Relaxed crystal structures

Y2Ti2O5S2 (I4/mmm), relaxed in HSE06:
{"group": "I4/mmm", "cell": {"a": 3.756, "c": 22.883}, "sites": [["Y", "4e", 0, 0, 0.334], ["Ti", "4e", 0, 0, 0.0782], ["O", "8g", 0, 0.5, 0.0989], ["O", "2a", 0, 0, 0], ["S", "4e", 0, 0, 0.2047]]}

Y2Ti2O5Se2 (I4/mmm), relaxed in HSE06:
{"group": "I4/mmm", "cell": {"a": 3.784, "c": 24.036}, "sites": [["Y", "4e", 0, 0, 0.344], ["Ti", "4e", 0, 0, 0.0745], ["O", "8g", 0, 0.5, 0.0934], ["O", "2a", 0, 0, 0], ["Se", "4e", 0, 0, 0.2013]]}

LaTiO2N (Imma), relaxed in HSE06:
{"group": "Imma", "cell": {"a": 5.497, "b": 7.919, "c": 5.548}, "sites": [["La", "4e", 0, 0.25, 0.5017], ["Ti", "4a", 0, 0, 0], ["N", "4e", 0, 0.25, 0.0626], ["O", "8g", 0.25, 0.9667, 0.25]]}

La2Ti2O5Te2 (I4/mmm), relaxed in HSE06:
{"group": "I4/mmm", "cell": {"a": 3.928, "c": 27.878}, "sites": [["La", "4e", 0, 0, 0.3644], ["Ti", "4e", 0, 0, 0.0639], ["O", "8g", 0, 0.5, 0.0783], ["O", "2a", 0, 0, 0], ["Te", "4e", 0, 0, 0.1897]]}

Lu2Ti2O5Se2 (I4/mmm), relaxed in HSE06:
{"group": "I4/mmm", "cell": {"a": 3.749, "c": 24.114}, "sites": [["Lu", "4e", 0, 0, 0.3447], ["Ti", "4e", 0, 0, 0.0743], ["O", "8g", 0, 0.5, 0.0938], ["O", "2a", 0, 0, 0], ["Se", "4e", 0, 0, 0.2004]]}

Sc2Ti2O5Se2 (I4/mmm), relaxed in HSE06:
{"group": "I4/mmm", "cell": {"a": 3.646, "c": 26.136}, "sites": [["Sc", "4e", 0, 0, 0.3578], ["Ti", "4e", 0, 0, 0.0688], ["O", "8g", 0, 0.5, 0.089], ["O", "2a", 0, 0, 0], ["Se", "4e", 0, 0, 0.1868]]}

Bi2Ti2O5Se2 (I4/mmm), relaxed in HSE06:
{"group": "I4/mmm", "cell": {"a": 3.763, "c": 27.286}, "sites": [["Bi", "4e", 0, 0, 0.3537], ["Ti", "4e", 0, 0, 0.0654], ["O", "8g", 0, 0.5, 0.0838], ["O", "2a", 0, 0, 0], ["Se", "4e", 0, 0, 0.1912]]}

Ba2PbTiO6 (P4/mmm), relaxed in HSE06:
{"group": "P4/mmm", "cell": {"a": 4.137, "c": 8.224}, "sites": [["Pb", "1a", 0, 0, 0], ["Ti", "1b", 0, 0, 0.5], ["Ba", "2h", 0.5, 0.5, 0.264], ["O", "2f", 0, 0.5, 0], ["O", "2e", 0, 0.5, 0.5], ["O", "2g", 0, 0, 0.2682]]}

Ba2PbTiO6 (Amm2), relaxed in HSE06:
{"group": "Amm2", "cell": {"a": 8.121, "b": 5.933, "c": 6.001}, "sites": [["Pb", "2a", 0, 0, 0], ["Ti", "2b", 0.5, 0, 0.0389], ["Ba", "4c", 0.2593, 0, 0.5132], ["O", "4d", 0, 0.2496, 0.2485], ["O", "4e", 0.5, 0.2342, 0.2325], ["O", "4c", 0.2668, 0, 0.9813]]}

Ba2PtTiO5 (Pmm2), relaxed in HSE06:
{"group": "Pmm2", "cell": {"a": 3.96, "b": 7.934, "c": 4.072}, "sites": [["Pt", "1a", 0, 0, 0], ["O", "1a", 0, 0, 0.5001], ["Ti", "1b", 0, 0.5, 0.0283], ["O", "1b", 0, 0.5, 0.4777], ["O", "1d", 0.5, 0.5, 0.9898], ["O", "2g", 0, 0.2548, 0.9971], ["Ba", "2h", 0.5, 0.2502, 0.5074]]}

Sr2PtTiO5 (Pmm2), relaxed in HSE06:
{"group": "Pmm2", "cell": {"a": 3.787, "b": 7.846, "c": 4.008}, "sites": [["Pt", "1a", 0, 0, 0], ["O", "1a", 0, 0, 0.5002], ["Ti", "1b", 0, 0.5, 0.0188], ["O", "1b", 0, 0.5, 0.483], ["O", "1d", 0.5, 0.5, 0.9753], ["O", "2g", 0, 0.2541, 0.9969], ["Sr", "2h", 0.5, 0.2538, 0.5098]]}

Y2Ti2O4Se3 (I4/mmm), relaxed in HSE06:
{"group": "I4/mmm", "cell": {"a": 3.81, "c": 25.998}, "sites": [["Y", "4e", 0, 0, 0.3367], ["Ti", "4e", 0, 0, 0.0911], ["O", "8g", 0, 0.5, 0.1069], ["Se", "2a", 0, 0, 0], ["Se", "4e", 0, 0, 0.2051]]}

La2Ti2O5Se2 (I4/mmm), relaxed in HSE06:
{"group": "I4/mmm", "cell": {"a": 3.905, "c": 24.41}, "sites": [["La", "4e", 0, 0, 0.3438], ["Ti", "4e", 0, 0, 0.073], ["O", "8g", 0, 0.5, 0.0897], ["O", "2a", 0, 0, 0], ["Se", "4e", 0, 0, 0.2006]]}

LaAgTi2O6 (P4/mmm), relaxed in HSE06:
{"group": "P4/mmm", "cell": {"a": 3.854, "c": 7.824}, "sites": [["La", "1a", 0, 0, 0], ["Ag", "1b", 0, 0, 0.5], ["Ti", "2h", 0.5, 0.5, 0.2593], ["O", "1c", 0.5, 0.5, 0], ["O", "1d", 0.5, 0.5, 0.5], ["O", "4i", 0, 0.5, 0.2302]]}
